Relaxed surfaces of CuInHg2Se4 (I-42m)

Miller indices refer to the conventional cell with roughly a = 6.0 Å, c = 12.0 Å. A slab's termination, or an adsorbate's site, needn't be the most stable one. Unless it was free, the lattice is the bulk crystal's, which may come from another functional.

A (001) slab (3 Cu, 6 Hg, 3 In and 12 Se atoms), relaxed in r2SCAN:
24
Lattice="5.9575 0 0 0 5.9575 0 0 0 32.5747" pbc="T T F"
Hg 0 2.979 8.466
Se 4.268 1.227 8.739
Se 1.689 4.731 8.739
Cu 0 0 10.066
In 2.979 2.979 10.28
Se 1.349 1.4 11.599
Se 4.609 4.557 11.599
Hg 2.979 0 13.201
Hg 0 2.979 13.297
Se 4.364 1.564 14.9
Se 1.593 4.393 14.9
In 0 0 16.287
Cu 2.979 2.979 16.287
Se 1.593 1.564 17.675
Se 4.364 4.393 17.675
Hg 0 2.979 19.278
Hg 2.979 0 19.374
Se 4.609 1.4 20.976
Se 1.349 4.557 20.976
In 2.979 2.979 22.295
Cu 0 0 22.509
Se 1.689 1.227 23.836
Se 4.268 4.731 23.836
Hg 0 2.979 24.109

A (001) slab (3 Cu, 6 Hg, 3 In and 12 Se atoms), relaxed in r2SCAN with the first 12 atoms held:
24
Lattice="5.9575 0 0 0 5.9575 0 0 0 31.1871" pbc="T T F"
Se 4.381 1.577 11.861
Se 1.577 4.381 11.861
In 0 0 13.248
Cu 2.979 2.979 13.248
Se 1.577 1.577 14.636
Se 4.381 4.381 14.636
Hg 2.979 0 16.287
Hg 0 2.979 16.287
Se 4.556 1.402 17.939
Se 1.402 4.556 17.939
Cu 0 0 19.326
In 2.979 2.979 19.326
In 2.979 2.979 6.482
Cu 0 0 8.317
Se 1.577 1.577 8.529
Se 4.38 4.38 8.529
Hg 2.979 0 10.205
Hg 0 2.979 10.205
Se 1.372 1.372 20.695
Se 4.585 4.585 20.695
Hg 2.979 0 22.38
Hg 0 2.979 22.38
Se 3.819 2.138 23.905
Se 2.138 3.819 23.905

A (101) slab (6 Cu, 12 Hg, 6 In and 24 Se atoms), relaxed in r2SCAN:
48
Lattice="5.9575 0 0 0 13.5378 0 0 0 30.389" pbc="T T F"
Se 1.093 4.72 7.578
Se 4.364 11.516 7.68
Cu 0.025 12.954 8.297
Se 1.7 0.781 8.939
Hg 2.893 3.818 8.952
Se 4.386 7.417 8.956
Hg 5.653 9.696 9.05
In 0.06 5.557 9.771
In 3.013 12.239 9.793
Se 4.559 3.525 10.772
Se 1.533 10.273 10.771
Hg 0.123 1.177 11.001
Hg 3.126 8.077 11.179
Se 1.601 6.004 11.862
Se 4.552 12.749 11.887
Cu 2.994 4.124 12.534
Cu 0.033 10.922 12.565
Se 1.521 2.285 13.088
Se 4.58 9.059 13.203
Hg 2.961 0.182 13.837
Hg 0 6.847 13.835
Se 4.372 4.775 14.413
Se 1.431 11.574 14.42
In 0.004 2.824 15.169
In 2.982 9.617 15.22
Se 4.409 0.868 15.969
Se 1.394 7.666 15.976
Hg 2.979 5.595 16.554
Hg 5.939 12.259 16.552
Se 1.601 3.382 17.186
Se 4.5 10.157 17.301
Cu 3.011 1.52 17.824
Cu 0.016 8.318 17.855
Se 4.58 6.438 18.527
Se 1.573 13.23 18.502
Hg 0.147 4.364 19.21
Hg 3.102 11.265 19.388
Se 4.512 2.168 19.618
Se 1.58 8.916 19.617
In 0.034 0.203 20.596
In 3.039 6.885 20.618
Hg 2.674 2.746 21.339
Se 1.407 5.025 21.433
Hg 5.872 8.624 21.437
Se 4.678 11.66 21.45
Cu 3.004 13.025 22.092
Se 1.386 0.925 22.709
Se 4.072 7.721 22.811

A (110) slab (3 Cu, 6 Hg, 3 In and 12 Se atoms), relaxed in r2SCAN with the first 8 atoms held:
24
Lattice="7.3953 0 0 -2.5961 6.9247 0 0 0 24.9954" pbc="T T F"
In 0 0 11.383
Se 0.13 2.623 11.383
Cu 2.4 3.462 11.383
Se 2.388 5.882 11.383
Se 3.54 2.672 13.365
Hg 3.698 0 13.489
Hg -1.298 3.462 13.489
Se -1.456 6.134 13.613
Se -0.02 2.436 6.965
Se 2.511 6.089 6.965
Cu 7.069 0.226 7.734
In 2.101 3.669 7.719
Hg -1.212 3.396 9.13
Hg 1.194 6.867 9.13
Se -1.397 6.094 9.206
Se 3.632 2.608 9.492
Se 0.01 2.362 15.58
In 2.404 3.46 15.612
Se 2.591 6.086 15.58
Cu -2.458 6.829 15.746
Hg 3.309 0.081 17.127
Hg 5.885 3.798 17.127
Se 3.564 2.655 17.77
Se -1.582 6.222 17.876

A (102) slab (5 Cu, 10 Hg, 5 In and 20 Se atoms), relaxed in r2SCAN:
40
Lattice="5.9575 0 0 0 17.022 0 0 0 23.1592" pbc="T T F"
Se 1.593 12.555 7.014
Se 1.581 4.123 7.148
Se 1.414 8.636 7.207
Se 1.368 16.983 7.244
Hg 2.621 6.459 7.843
Cu 2.554 10.594 7.824
Hg 2.688 14.73 7.784
In 2.686 1.963 8.006
Se 4.46 10.659 9.241
Hg 0.232 12.767 9.224
Hg 0.057 4.275 9.362
In 0.074 8.584 9.429
Cu 0.228 16.982 9.356
Se 4.695 15.046 9.471
Se 4.711 1.926 9.558
Se 4.504 6.43 9.662
Hg 3.004 10.727 11.438
Se 1.472 16.984 11.465
Se 1.629 4.433 11.595
Cu 3.007 6.426 11.58
Se 1.629 8.419 11.565
In 3.144 14.937 11.58
Hg 3.004 2.125 11.721
Se 1.472 12.89 11.694
Se 4.504 6.422 13.498
Se 4.711 10.926 13.602
In 0.074 4.268 13.73
Se 4.695 14.828 13.688
Hg 0.057 8.577 13.798
Cu 0.228 12.892 13.803
Hg 0.232 0.085 13.935
Se 4.46 2.193 13.918
In 2.686 10.888 15.153
Cu 2.554 2.258 15.335
Hg 2.621 6.393 15.316
Hg 2.688 15.144 15.375
Se 1.368 12.891 15.915
Se 1.414 4.216 15.952
Se 1.581 8.729 16.011
Se 1.593 0.297 16.146
